Relaxed structures: K0.5Na0.5NbO3/SrZrO3 on SrSnO3(001)

Each layer is strained to the substrate's lattice, and an alloy is one ordered cell. In a superlattice, the layers' middles were held while the interfaces relaxed.

A superlattice of the two layers (K5Na6Nb11O72Sr13Zr13), relaxed in r2SCAN:
120
Lattice="5.723 0 0 0 5.723 0 0 0 48.7003" pbc="T T T"
O 4.514 4.145 0.097
K 2.864 0.063 1.987
O 2.658 2.811 2.031
O 0.138 5.692 1.957
Na 0.027 3.141 2.143
O 4.321 1.434 3.896
Nb 2.843 3.053 3.943
O 4.283 4.267 3.873
Nb 0.008 0.207 3.957
O 1.401 1.43 4.035
O 1.417 4.276 4.018
K 2.866 0.055 5.942
O 2.905 2.848 5.931
O 5.678 5.664 5.915
Na 5.703 3.053 5.993
Nb 0 0 7.892
O 1.418 1.443 7.889
O 4.305 1.443 7.894
Nb 2.861 2.861 7.892
O 1.418 4.28 7.889
O 4.305 4.28 7.895
O 0.003 0 9.865
K 2.861 0 9.865
Na 0.002 2.863 9.865
O 2.857 2.861 9.865
Nb 0 0 11.838
O 1.418 1.443 11.84
O 4.305 1.443 11.835
Nb 2.861 2.861 11.838
O 1.418 4.28 11.84
O 4.305 4.28 11.835
K 2.862 0 13.81
O 5.72 0 13.81
O 2.866 2.862 13.81
Na 5.721 2.86 13.81
O 1.382 1.44 15.724
Nb 0.175 0.009 15.785
O 4.271 1.447 15.805
Nb 3.031 2.854 15.794
O 1.39 4.301 15.771
O 4.285 4.254 15.836
O 2.663 2.813 17.742
Na 0.252 2.878 17.676
K 2.956 5.705 17.721
O 0.068 0.068 17.768
O 4.431 4.136 19.501
O 4.179 1.307 19.683
Nb 3.095 2.863 19.711
Nb 0.178 0.011 19.752
O 1.557 4.411 19.836
O 1.351 1.474 19.946
O 3.119 2.928 21.638
O 5.443 5.547 21.63
Sr 2.925 0.089 21.744
Na 0.127 2.988 21.713
O 1.164 1.712 23.45
O 1.745 4.617 23.573
Zr 2.84 2.863 23.771
Zr 0.035 5.717 23.768
O 4.03 1.181 23.941
O 4.509 4.093 24.095
O 0.365 0.135 25.832
Sr 5.696 2.711 25.811
O 2.485 2.912 25.836
Sr 2.908 5.564 25.812
O 4.035 1.175 27.634
O 4.55 4.04 27.612
Zr 0 0.009 27.921
Zr 2.866 2.863 27.921
O 1.179 1.687 28.234
O 1.687 4.551 28.196
Sr 2.832 0.168 29.994
O 3.248 2.776 30.003
Sr 0.028 3.032 30.001
O 5.34 5.625 30.001
O 1.177 1.685 31.786
O 1.685 4.547 31.786
Zr 0 0 32.086
Zr 2.861 2.861 32.086
O 4.038 1.176 32.386
O 4.546 4.038 32.386
O 0.389 0.095 34.163
Sr 5.696 2.692 34.163
O 2.473 2.957 34.163
Sr 2.889 5.554 34.163
O 4.038 1.176 35.94
O 4.546 4.038 35.94
Zr 0 0 36.24
Zr 2.861 2.861 36.24
O 1.177 1.685 36.539
O 1.685 4.547 36.539
Sr 2.834 0.169 38.316
O 3.25 2.766 38.316
Sr 0.027 3.031 38.316
O 5.334 5.628 38.316
O 1.176 1.682 40.096
O 1.687 4.545 40.102
Zr 2.865 2.858 40.392
Zr 5.722 5.72 40.393
O 4.035 1.167 40.689
O 4.552 4.029 40.693
O 0.373 0.092 42.477
Sr 5.701 2.688 42.481
O 2.488 2.938 42.469
Sr 2.889 5.548 42.481
O 4.024 1.145 44.301
O 4.565 4.013 44.284
Zr 2.853 2.845 44.547
Zr 0.015 5.704 44.55
O 1.148 1.701 44.834
O 1.722 4.571 44.797
Sr 2.856 0.115 46.643
O 3.184 2.802 46.614
Sr 0.004 2.97 46.686
O 5.428 5.612 46.656
O 1.326 1.441 48.387
O 1.523 4.412 48.385
Nb 5.709 0.028 48.687
O 4.239 1.249 48.691
Zr 2.881 2.904 48.684
